Relaxed crystal structures

ZnSb2 (P21/c), relaxed in r2SCANh:
{"group": "P2_1/c", "cell": {"a": 10.134, "b": 8.496, "c": 8.829, "beta": 102.57}, "sites": [["Zn", "4e", 0.0891, 0.751, 0.3969], ["Zn", "4e", 0.3854, 0.0982, 0.2216], ["Sb", "4e", 0.3964, 0.4145, 0.223], ["Sb", "4e", 0.2402, 0.0082, 0.426], ["Sb", "4e", 0.0515, 0.254, 0.3882], ["Sb", "4e", 0.2435, 0.4959, 0.4441]]}

CdZnSb4 (P41), relaxed in r2SCAN+rVV10:
{"group": "P4_1", "cell": {"a": 6.047, "c": 21.582}, "sites": [["Zn", "4a", 0.1608, 0.1419, 0.053], ["Cd", "4a", 0.6477, 0.6332, 0.9494], ["Sb", "4a", 0.029, 0.4725, 0.124], ["Sb", "4a", 0.9903, 0.4986, 0.8704], ["Sb", "4a", 0.8565, 0.8252, 0.0515], ["Sb", "4a", 0.3143, 0.3109, 0.9493]]}

Zn2BiSb3 (P41), relaxed in r2SCAN+rVV10:
{"group": "P4_1", "cell": {"a": 5.987, "c": 21.159}, "sites": [["Zn", "4a", 0.1707, 0.1553, 0.053], ["Zn", "4a", 0.6412, 0.6378, 0.9406], ["Sb", "4a", 0.025, 0.4816, 0.1238], ["Sb", "4a", 0.9814, 0.5065, 0.8715], ["Bi", "4a", 0.8509, 0.8306, 0.0408], ["Sb", "4a", 0.3283, 0.3301, 0.9485]]}

CdZn3BiSb7 (P21), relaxed in r2SCAN+rVV10:
{"group": "P2_1", "cell": {"a": 6.014, "b": 21.387, "c": 6.016, "beta": 90.17}, "sites": [["Zn", "2a", 0.154, 0.053, 0.1719], ["Zn", "2a", 0.6363, 0.9419, 0.6443], ["Sb", "2a", 0.476, 0.1228, 0.0231], ["Sb", "2a", 0.5059, 0.8732, 0.9845], ["Bi", "2a", 0.8269, 0.0414, 0.8525], ["Sb", "2a", 0.3292, 0.9496, 0.3306], ["Zn", "2a", 0.1596, 0.304, 0.8553], ["Cd", "2a", 0.6428, 0.1998, 0.3628], ["Sb", "2a", 0.0287, 0.3761, 0.5219], ["Sb", "2a", 0.9852, 0.1199, 0.4979], ["Sb", "2a", 0.8538, 0.3023, 0.1704], ["Sb", "2a", 0.3104, 0.1991, 0.686]]}

Zn2BiSb3 (P212121), relaxed in r2SCAN+rVV10:
{"group": "P2_12_12_1", "cell": {"a": 5.983, "b": 5.99, "c": 21.159}, "sites": [["Zn", "4a", 0.9124, 0.6646, 0.1807], ["Zn", "4a", 0.383, 0.1483, 0.0687], ["Sb", "4a", 0.7663, 0.9904, 0.2513], ["Sb", "4a", 0.7213, 0.0149, 0.9987], ["Bi", "4a", 0.5926, 0.3395, 0.1688], ["Sb", "4a", 0.0694, 0.8408, 0.0761]]}

Zn8Bi3Sb13 (P1), relaxed in r2SCAN+rVV10:
{"group": "P1", "cell": {"a": 5.968, "b": 5.969, "c": 21.129, "alpha": 89.86, "beta": 90.14, "gamma": 89.96}, "sites": [["Zn", "1a", 0.166, 0.153, 0.053], ["Zn", "1a", 0.842, 0.1665, 0.304], ["Zn", "1a", 0.8295, 0.837, 0.5552], ["Zn", "1a", 0.1393, 0.8383, 0.8005], ["Zn", "1a", 0.6359, 0.637, 0.9402], ["Zn", "1a", 0.3584, 0.6381, 0.1915], ["Zn", "1a", 0.3576, 0.3563, 0.4427], ["Zn", "1a", 0.6439, 0.3456, 0.6957], ["Sb", "1a", 0.0212, 0.4789, 0.1241], ["Sb", "1a", 0.5166, 0.0203, 0.3752], ["Sb", "1a", 0.9745, 0.5096, 0.6264], ["Sb", "1a", 0.4728, 0.9741, 0.8728], ["Sb", "1a", 0.975, 0.5059, 0.8705], ["Sb", "1a", 0.4892, 0.9784, 0.1217], ["Sb", "1a", 0.0173, 0.4878, 0.3729], ["Sb", "1a", 0.5086, 0.0121, 0.6239], ["Bi", "1a", 0.8459, 0.8283, 0.0407], ["Bi", "1a", 0.167, 0.8462, 0.2919], ["Bi", "1a", 0.1496, 0.1623, 0.543], ["Sb", "1a", 0.8211, 0.1503, 0.7957], ["Sb", "1a", 0.3226, 0.3291, 0.9483], ["Sb", "1a", 0.6669, 0.3244, 0.199], ["Sb", "1a", 0.6712, 0.6645, 0.4501], ["Sb", "1a", 0.3319, 0.6633, 0.7005]]}

CdZnSb4 (P21/c), relaxed in r2SCAN+rVV10:
{"group": "P2_1/c", "cell": {"a": 10.45, "b": 8.56, "c": 8.994, "beta": 102.5}, "sites": [["Zn", "4e", 0.0772, 0.7502, 0.3939], ["Cd", "4e", 0.385, 0.1043, 0.2224], ["Sb", "4e", 0.3799, 0.4337, 0.2185], ["Sb", "4e", 0.2286, 0.001, 0.4256], ["Sb", "4e", 0.0529, 0.2551, 0.3887], ["Sb", "4e", 0.2336, 0.5038, 0.4391]]}

CdZnSb4 (P212121), relaxed in r2SCAN+rVV10:
{"group": "P2_12_12_1", "cell": {"a": 6.056, "b": 6.028, "c": 21.618}, "sites": [["Cd", "4a", 0.8965, 0.6306, 0.1725], ["Zn", "4a", 0.4063, 0.1477, 0.0692], ["Sb", "4a", 0.7586, 0.9695, 0.2517], ["Sb", "4a", 0.7426, 0.0198, 0.9987], ["Sb", "4a", 0.5739, 0.2965, 0.1736], ["Sb", "4a", 0.0919, 0.8413, 0.0714]]}
